Relaxed structures from a DFT study of gaseous HfF4(CO); name: carbonyltetrafluorohafnium

They can include metastable forms and fragments. An ion may have rearranged or come apart. Learned potentials proposed many of the starting structures.

The neutral form of HfF4(CO) (1 C, 4 F, 1 Hf and 1 O atoms, singlet), relaxed in ωB97X-D3(BJ):
7
pbc="F F F"
Hf -0.036 0.471 -0.702
F -1.26 -0.961 -1.057
F 1.806 -0.052 -0.618
F -0.127 1.533 -2.281
F -0.591 1.678 0.68
C 0.082 -1.024 1.525
O 0.125 -1.646 2.454

The cation of HfF4(CO) (1 C, 4 F, 1 Hf and 1 O atoms, charge +1, doublet), relaxed in ωB97X-D3(BJ):
7
pbc="F F F"
Hf -0.4 0.765 -0.902
F -2.074 0.028 -1.267
F 0.526 -0.603 0.473
F 0.669 0.901 -2.423
F -0.542 2.381 0.017
C 0.517 -1.376 1.872
O 1.303 -2.097 2.23

The anion of HfF4(CO) (1 C, 4 F, 1 Hf and 1 O atoms, charge -1, doublet), relaxed in ωB97X-D3(BJ):
7
pbc="F F F"
Hf -0.311 0.441 0.197
F 1.369 1.432 -0.146
F -1.402 1.639 -0.906
F -1.718 -0.946 0.315
F -0.386 0.909 2.097
C 0.91 -1.289 -0.566
O 1.538 -2.186 -0.99

The neutral form of HfF3(CO) (1 C, 3 F, 1 Hf and 1 O atoms, doublet), relaxed in ωB97X-D3(BJ):
6
pbc="F F F"
Hf 0.617 -0.057 -0.06
F 0.942 -1.536 -1.217
F 1.3 1.629 -0.624
F 1.419 -0.469 1.629
C -1.567 0.164 0.069
O -2.711 0.269 0.202

The cation of HfF3(CO) (1 C, 3 F, 1 Hf and 1 O atoms, charge +1, singlet), relaxed in ωB97X-D3(BJ):
6
pbc="F F F"
Hf 0.783 -0.075 -0.063
F 0.982 -1.457 -1.297
F 1.34 1.596 -0.67
F 1.341 -0.496 1.665
C -1.672 0.163 0.138
O -2.774 0.268 0.226

The anion of HfF3(CO) (1 C, 3 F, 1 Hf and 1 O atoms, charge -1, triplet), relaxed in ωB97X-D3(BJ):
6
pbc="F F F"
Hf 0.515 -0.05 -0.033
F 1.049 -1.61 -1.122
F 1.359 1.532 -0.865
F 1.366 -0.28 1.737
C -1.546 0.147 0.103
O -2.743 0.261 0.181
